Relaxed structures: Cmcm HfGe2(010) on Fm-3m Cu(111)

6 cells of HfGe2(010) on 15 of Cu(111), with [100] along [10-1]; the film is strained by +0.2% and −2.4% in the plane and +1.2% along its normal. The learned potential PET-MAD placed the film on the substrate, for up to three pairs of terminations. DFT then relaxed up to 6 Å on each side of the interface, with the rest of the substrate held and the rest of the film rigid, and the same atoms of each slab alone.

The interface (90 Cu, 48 Ge and 24 Hf atoms), relaxed in r2SCAN+rVV10:
162
Lattice="-7.5718 0 0 3.7859 -10.929 0 0 0 38.4" pbc="T T F"
Cu -2.523 -10.205 6.609
Cu 0.001 -10.205 6.609
Cu 2.524 -10.205 6.609
Cu -3.785 -8.019 6.609
Cu -1.261 -8.019 6.609
Cu 1.262 -8.019 6.609
Cu -5.047 -5.834 6.609
Cu -2.523 -5.834 6.609
Cu 0.001 -5.834 6.609
Cu -3.785 -3.648 6.609
Cu -1.261 -3.648 6.609
Cu 1.262 -3.648 6.609
Cu -5.047 -1.462 6.609
Cu -2.523 -1.462 6.609
Cu 0.001 -1.462 6.609
Cu -3.786 -9.477 8.636
Cu -1.262 -9.477 8.636
Cu 1.262 -9.477 8.636
Cu -2.524 -7.291 8.636
Cu 0 -7.291 8.636
Cu 2.524 -7.291 8.636
Cu -3.786 -5.106 8.636
Cu -1.262 -5.106 8.636
Cu 1.262 -5.106 8.636
Cu -5.048 -2.92 8.636
Cu -2.524 -2.92 8.636
Cu 0 -2.92 8.636
Cu -6.31 -0.734 8.636
Cu -3.786 -0.734 8.636
Cu -1.262 -0.734 8.636
Cu -3.781 -10.927 10.669
Cu -1.257 -10.927 10.669
Cu 1.267 -10.927 10.669
Cu -2.519 -8.741 10.669
Cu 0.005 -8.741 10.669
Cu 2.529 -8.741 10.669
Cu -3.781 -6.555 10.669
Cu -1.257 -6.555 10.669
Cu 1.267 -6.555 10.669
Cu -5.043 -4.369 10.669
Cu -2.519 -4.369 10.669
Cu 0.005 -4.369 10.669
Cu -6.305 -2.184 10.669
Cu -3.781 -2.184 10.669
Cu -1.257 -2.184 10.669
Cu -2.521 -10.202 12.717
Cu 0.003 -10.2 12.724
Cu 2.526 -10.2 12.723
Cu -3.795 -8.02 12.699
Cu -1.245 -8.017 12.7
Cu 1.265 -8.015 12.715
Cu -5.041 -5.829 12.714
Cu -2.522 -5.828 12.707
Cu 0.001 -5.829 12.715
Cu -6.307 -3.638 12.737
Cu -3.787 -3.636 12.728
Cu -1.252 -3.635 12.728
Cu -5.033 -1.466 12.707
Cu -2.521 -1.469 12.716
Cu -0.007 -1.469 12.705
Cu -2.517 -7.325 14.697
Cu -6.304 -0.777 14.699
Cu -3.756 -0.734 14.748
Cu -1.273 -0.735 14.746
Cu -3.769 -9.456 14.778
Cu -1.265 -9.456 14.779
Cu 1.27 -9.46 14.795
Cu 0.021 -7.297 14.758
Cu 2.519 -7.296 14.757
Cu -3.762 -5.081 14.758
Cu -1.27 -5.083 14.756
Cu 1.271 -5.115 14.762
Cu -5.048 -2.913 14.816
Cu -2.516 -2.932 14.816
Cu 0.017 -2.916 14.819
Cu -3.729 -6.579 16.67
Cu -1.314 -6.579 16.669
Cu -7.522 -0.029 16.684
Cu -5.094 -0.032 16.683
Cu -5.011 -4.417 16.82
Cu -0.039 -4.418 16.82
Cu -3.803 -2.159 16.821
Cu -1.24 -2.156 16.821
Cu 1.267 -10.865 16.852
Cu -0.065 -8.749 16.882
Cu 2.589 -8.744 16.882
Cu 1.261 -6.628 16.859
Cu -2.523 -4.379 17.1
Cu -6.31 -2.224 17.062
Cu -2.524 -8.772 17.175
Ge 1.26 -5.03 18.881
Ge -2.53 -1.423 18.893
Ge 1.256 -8.677 19.081
Hf -0.644 -10.513 19.167
Hf 3.156 -10.519 19.169
Hf -4.407 -6.852 19.163
Hf -0.648 -6.843 19.167
Hf -4.425 -3.226 19.271
Hf -0.633 -3.228 19.271
Ge -2.528 -8.683 19.678
Ge -2.533 -5.041 19.722
Ge -6.311 -1.398 19.679
Ge 1.256 -10.543 21.253
Ge 1.256 -6.815 21.25
Ge -6.312 -3.309 21.398
Ge -2.533 -3.113 21.401
Ge -2.53 -10.473 21.531
Ge -2.529 -6.891 21.539
Hf -4.473 -8.674 22.197
Hf -0.586 -8.684 22.198
Hf -4.386 -5.036 22.221
Hf -0.673 -5.041 22.217
Hf -4.459 -1.392 22.221
Hf -0.601 -1.387 22.216
Ge -0.638 -10.499 24.386
Ge 3.148 -10.499 24.386
Ge -2.529 -8.678 24.366
Ge 1.257 -8.678 24.366
Ge -4.424 -6.856 24.386
Ge -0.638 -6.856 24.386
Ge -2.529 -5.035 24.366
Ge 1.257 -5.035 24.366
Ge -4.424 -3.213 24.386
Ge -0.638 -3.213 24.386
Ge -6.315 -1.392 24.366
Ge -2.529 -1.392 24.366
Hf -2.531 -10.499 26.542
Hf 1.255 -10.499 26.542
Hf -2.531 -6.856 26.542
Hf 1.255 -6.856 26.542
Hf -6.316 -3.213 26.542
Hf -2.531 -3.213 26.542
Ge -4.423 -8.677 27.266
Ge -0.638 -8.677 27.266
Ge -4.423 -5.034 27.266
Ge -0.638 -5.034 27.266
Ge -4.423 -1.391 27.266
Ge -0.638 -1.391 27.266
Ge -0.64 -10.497 29.15
Ge 3.146 -10.497 29.15
Ge -4.426 -6.854 29.15
Ge -0.64 -6.854 29.15
Ge -4.426 -3.211 29.15
Ge -0.64 -3.211 29.15
Hf -2.531 -8.675 29.552
Hf 1.255 -8.675 29.552
Hf -2.531 -5.032 29.552
Hf 1.255 -5.032 29.552
Hf -6.317 -1.389 29.552
Hf -2.531 -1.389 29.552
Ge -4.426 -8.669 31.846
Ge -0.641 -8.669 31.846
Ge -4.426 -5.026 31.846
Ge -0.641 -5.026 31.846
Ge -4.426 -1.383 31.846
Ge -0.641 -1.383 31.846
Ge -2.531 -10.487 31.877
Ge 1.255 -10.487 31.877
Ge -2.531 -6.844 31.877
Ge 1.255 -6.844 31.877
Ge -6.317 -3.201 31.877
Ge -2.531 -3.201 31.877

The strained slab of Cmcm HfGe2(010) alone (48 Ge and 24 Hf atoms), relaxed in r2SCAN+rVV10:
72
Lattice="-7.5718 0 0 3.7859 -10.929 0 0 0 25.6" pbc="T T F"
Ge -2.536 -8.65 6.264
Ge 1.249 -8.65 6.347
Ge -2.537 -5.007 6.35
Ge 1.25 -5.007 6.263
Ge -2.536 -1.364 6.262
Ge -6.322 -1.364 6.351
Hf -0.643 -10.472 6.522
Hf 3.142 -10.471 6.519
Hf -4.429 -6.829 6.522
Hf -0.643 -6.828 6.519
Hf -4.429 -3.185 6.52
Hf -0.643 -3.186 6.523
Ge -2.537 -10.464 8.565
Ge 1.25 -10.479 8.564
Ge -2.536 -6.836 8.564
Ge 1.249 -6.821 8.564
Ge -6.322 -3.193 8.564
Ge -2.537 -3.178 8.564
Hf -4.437 -8.65 9.414
Hf -0.635 -8.65 9.414
Hf -4.421 -5.007 9.414
Hf -0.651 -5.007 9.414
Hf -4.437 -1.364 9.414
Hf -0.635 -1.364 9.414
Ge -0.644 -10.472 11.587
Ge 3.141 -10.472 11.587
Ge -2.535 -8.65 11.568
Ge 1.25 -8.65 11.568
Ge -4.43 -6.829 11.587
Ge -0.644 -6.829 11.587
Ge -2.535 -5.007 11.568
Ge 1.25 -5.007 11.568
Ge -4.43 -3.186 11.587
Ge -0.644 -3.186 11.587
Ge -6.321 -1.364 11.568
Ge -2.535 -1.364 11.568
Hf -2.537 -10.471 13.744
Hf 1.249 -10.471 13.744
Hf -2.537 -6.828 13.744
Hf 1.249 -6.828 13.744
Hf -6.323 -3.185 13.744
Hf -2.537 -3.185 13.744
Ge -4.43 -8.649 14.467
Ge -0.644 -8.649 14.467
Ge -4.43 -5.006 14.467
Ge -0.644 -5.006 14.467
Ge -4.43 -1.363 14.467
Ge -0.644 -1.363 14.467
Ge -0.646 -10.469 16.351
Ge 3.139 -10.469 16.351
Ge -4.432 -6.826 16.351
Ge -0.646 -6.826 16.351
Ge -4.432 -3.183 16.351
Ge -0.646 -3.183 16.351
Hf -2.538 -8.647 16.754
Hf 1.248 -8.647 16.754
Hf -2.538 -5.004 16.754
Hf 1.248 -5.004 16.754
Hf -6.324 -1.361 16.754
Hf -2.538 -1.361 16.754
Ge -4.433 -8.641 19.048
Ge -0.647 -8.641 19.048
Ge -4.433 -4.998 19.048
Ge -0.647 -4.998 19.048
Ge -4.433 -1.355 19.048
Ge -0.647 -1.355 19.048
Ge -2.538 -10.459 19.078
Ge 1.248 -10.459 19.078
Ge -2.538 -6.816 19.078
Ge 1.248 -6.816 19.078
Ge -6.324 -3.173 19.078
Ge -2.538 -3.173 19.078

The interface (90 Cu, 48 Ge and 24 Hf atoms), relaxed in r2SCAN+rVV10:
162
Lattice="-7.5718 0 0 3.7859 -10.929 0 0 0 38.4" pbc="T T F"
Cu -2.523 -10.205 6.727
Cu 0.001 -10.205 6.727
Cu 2.524 -10.205 6.727
Cu -3.785 -8.019 6.727
Cu -1.261 -8.019 6.727
Cu 1.262 -8.019 6.727
Cu -5.047 -5.834 6.727
Cu -2.523 -5.834 6.727
Cu 0.001 -5.834 6.727
Cu -3.785 -3.648 6.727
Cu -1.261 -3.648 6.727
Cu 1.262 -3.648 6.727
Cu -5.047 -1.462 6.727
Cu -2.523 -1.462 6.727
Cu 0.001 -1.462 6.727
Cu -3.786 -9.477 8.754
Cu -1.262 -9.477 8.754
Cu 1.262 -9.477 8.754
Cu -2.524 -7.291 8.754
Cu 0 -7.291 8.754
Cu 2.524 -7.291 8.754
Cu -3.786 -5.106 8.754
Cu -1.262 -5.106 8.754
Cu 1.262 -5.106 8.754
Cu -5.048 -2.92 8.754
Cu -2.524 -2.92 8.754
Cu 0 -2.92 8.754
Cu -6.31 -0.734 8.754
Cu -3.786 -0.734 8.754
Cu -1.262 -0.734 8.754
Cu -3.781 -10.927 10.787
Cu -1.257 -10.927 10.787
Cu 1.267 -10.927 10.787
Cu -2.519 -8.741 10.787
Cu 0.005 -8.741 10.787
Cu 2.529 -8.741 10.787
Cu -3.781 -6.555 10.787
Cu -1.257 -6.555 10.787
Cu 1.267 -6.555 10.787
Cu -5.043 -4.369 10.787
Cu -2.519 -4.369 10.787
Cu 0.005 -4.369 10.787
Cu -6.305 -2.184 10.787
Cu -3.781 -2.184 10.787
Cu -1.257 -2.184 10.787
Cu -2.529 -10.209 12.828
Cu 0.01 -10.209 12.825
Cu 2.525 -10.219 12.85
Cu -3.784 -8.026 12.838
Cu -1.258 -8.02 12.821
Cu 1.264 -8.024 12.838
Cu -5.046 -5.838 12.832
Cu -2.522 -5.84 12.824
Cu 0.004 -5.835 12.827
Cu -1.259 -3.652 12.849
Cu -3.778 -3.647 12.839
Cu 1.258 -3.642 12.843
Cu -5.045 -1.455 12.822
Cu -2.516 -1.472 12.843
Cu -0.005 -1.468 12.847
Cu -1.248 -9.492 14.848
Cu -3.782 -9.508 14.898
Cu 1.283 -9.498 14.899
Cu -5.034 -7.317 14.893
Cu -2.51 -7.315 14.875
Cu 0.013 -7.307 14.881
Cu -3.768 -5.124 14.867
Cu -1.25 -5.14 14.884
Cu 1.273 -5.121 14.872
Cu -5.032 -2.911 14.868
Cu -2.496 -2.942 14.929
Cu -0.004 -2.943 14.933
Cu -6.309 -0.757 14.872
Cu -1.252 -0.785 14.945
Cu -3.759 -0.748 14.869
Cu -5.027 -4.37 16.85
Cu -5.036 -0.04 16.844
Cu -2.503 -8.782 16.907
Cu 0.003 -8.775 16.913
Cu -3.777 -6.57 16.91
Cu 1.29 -6.572 16.922
Cu -6.301 -2.216 16.929
Cu -3.761 -2.198 16.92
Cu 1.28 -10.923 16.962
Cu 2.543 -8.746 16.993
Cu -1.252 -6.614 16.962
Cu -2.505 -4.422 16.954
Cu 0.008 -4.435 16.955
Cu -7.56 -0.011 16.965
Cu -1.248 -2.213 17.225
Ge -3.203 -9.473 19.137
Ge 0.669 -9.479 19.14
Ge -1.264 -7.713 19.123
Ge 2.518 -7.561 19.123
Ge -3.12 -5.79 19.129
Ge 0.587 -5.797 19.134
Ge -5.056 -3.959 19.185
Ge -1.26 -3.965 19.162
Ge -3.162 -2.171 19.249
Ge 0.63 -2.166 19.25
Ge -5.052 -0.373 19.191
Ge -1.269 -0.381 19.166
Hf -3.16 -7.631 21.336
Hf 0.628 -7.631 21.34
Hf -3.15 -4.003 21.378
Hf 0.613 -4.005 21.381
Hf -6.957 -0.333 21.383
Hf -3.146 -0.333 21.386
Ge -1.266 -9.447 22.048
Ge 2.522 -9.437 22.059
Ge -5.053 -5.817 22.05
Ge -1.27 -5.828 22.057
Ge -5.053 -2.168 22.053
Ge -1.266 -2.17 22.075
Ge -1.266 -7.632 23.849
Ge 2.52 -7.632 23.849
Ge -5.052 -3.989 23.849
Ge -1.266 -3.989 23.849
Ge -5.052 -0.346 23.849
Ge -1.266 -0.346 23.849
Hf -3.16 -9.453 24.576
Hf 0.626 -9.453 24.576
Hf -3.16 -5.81 24.576
Hf 0.626 -5.81 24.576
Hf -3.16 -2.167 24.576
Hf 0.626 -2.167 24.576
Ge -1.266 -9.454 26.731
Ge 2.519 -9.454 26.731
Ge -5.052 -5.811 26.731
Ge -1.266 -5.811 26.731
Ge -5.052 -2.168 26.731
Ge -1.267 -2.168 26.731
Ge -3.161 -7.633 26.751
Ge 0.624 -7.633 26.751
Ge -3.161 -3.99 26.751
Ge 0.624 -3.99 26.751
Ge -6.947 -0.347 26.751
Ge -3.161 -0.347 26.751
Hf -1.266 -7.634 28.88
Hf 2.52 -7.634 28.88
Hf -5.052 -3.991 28.88
Hf -1.266 -3.991 28.88
Hf -5.052 -0.348 28.88
Hf -1.266 -0.348 28.88
Ge -3.16 -9.455 29.639
Ge 0.626 -9.455 29.639
Ge -3.16 -5.812 29.639
Ge 0.626 -5.812 29.639
Ge -3.16 -2.169 29.639
Ge 0.626 -2.169 29.639
Hf -1.267 -9.458 31.607
Hf 2.518 -9.458 31.607
Hf -5.053 -5.815 31.607
Hf -1.267 -5.815 31.607
Hf -5.053 -2.172 31.607
Hf -1.267 -2.172 31.607
Ge -3.158 -7.637 31.751
Ge 0.628 -7.637 31.751
Ge -3.158 -3.994 31.751
Ge 0.628 -3.994 31.751
Ge -6.944 -0.351 31.751
Ge -3.158 -0.351 31.751

The strained slab of Cmcm HfGe2(010) alone (48 Ge and 24 Hf atoms), relaxed in r2SCAN+rVV10:
72
Lattice="-7.5718 0 0 3.7859 -10.929 0 0 0 25.6" pbc="T T F"
Ge -3.156 -9.445 6.308
Ge 0.63 -9.441 6.282
Ge -3.156 -5.804 6.282
Ge 0.63 -5.8 6.307
Ge -3.156 -2.157 6.291
Ge 0.63 -2.157 6.299
Ge -1.263 -7.623 6.568
Ge 2.523 -7.623 6.572
Ge -5.049 -3.98 6.57
Ge -1.262 -3.98 6.57
Ge -5.049 -0.335 6.57
Ge -1.262 -0.335 6.57
Hf -3.156 -7.622 8.815
Hf 0.63 -7.622 8.815
Hf -3.156 -3.98 8.813
Hf 0.63 -3.979 8.817
Hf -6.941 -0.336 8.817
Hf -3.156 -0.336 8.812
Ge -1.263 -9.444 9.281
Ge 2.523 -9.444 9.282
Ge -5.049 -5.801 9.282
Ge -1.263 -5.801 9.281
Ge -5.048 -2.158 9.281
Ge -1.264 -2.158 9.281
Ge -1.262 -7.622 11.152
Ge 2.524 -7.622 11.152
Ge -5.048 -3.979 11.152
Ge -1.262 -3.979 11.152
Ge -5.048 -0.336 11.152
Ge -1.262 -0.336 11.152
Hf -3.156 -9.444 11.879
Hf 0.63 -9.444 11.879
Hf -3.156 -5.801 11.879
Hf 0.63 -5.801 11.879
Hf -3.156 -2.158 11.879
Hf 0.63 -2.158 11.879
Ge -1.263 -9.445 14.034
Ge 2.523 -9.445 14.034
Ge -5.049 -5.802 14.034
Ge -1.263 -5.802 14.034
Ge -5.049 -2.159 14.034
Ge -1.263 -2.159 14.034
Ge -3.158 -7.623 14.054
Ge 0.628 -7.623 14.054
Ge -3.158 -3.98 14.054
Ge 0.628 -3.98 14.054
Ge -6.944 -0.337 14.054
Ge -3.158 -0.337 14.054
Hf -1.263 -7.624 16.183
Hf 2.523 -7.624 16.183
Hf -5.049 -3.981 16.183
Hf -1.263 -3.981 16.183
Hf -5.049 -0.339 16.183
Hf -1.263 -0.339 16.183
Ge -3.157 -9.445 16.942
Ge 0.629 -9.445 16.942
Ge -3.157 -5.802 16.942
Ge 0.629 -5.802 16.942
Ge -3.157 -2.159 16.942
Ge 0.629 -2.159 16.942
Hf -1.264 -9.448 18.91
Hf 2.522 -9.448 18.91
Hf -5.05 -5.805 18.91
Hf -1.264 -5.805 18.91
Hf -5.05 -2.162 18.91
Hf -1.264 -2.162 18.91
Ge -3.154 -7.627 19.054
Ge 0.631 -7.627 19.054
Ge -3.155 -3.985 19.054
Ge 0.631 -3.985 19.054
Ge -6.94 -0.342 19.054
Ge -3.155 -0.342 19.054
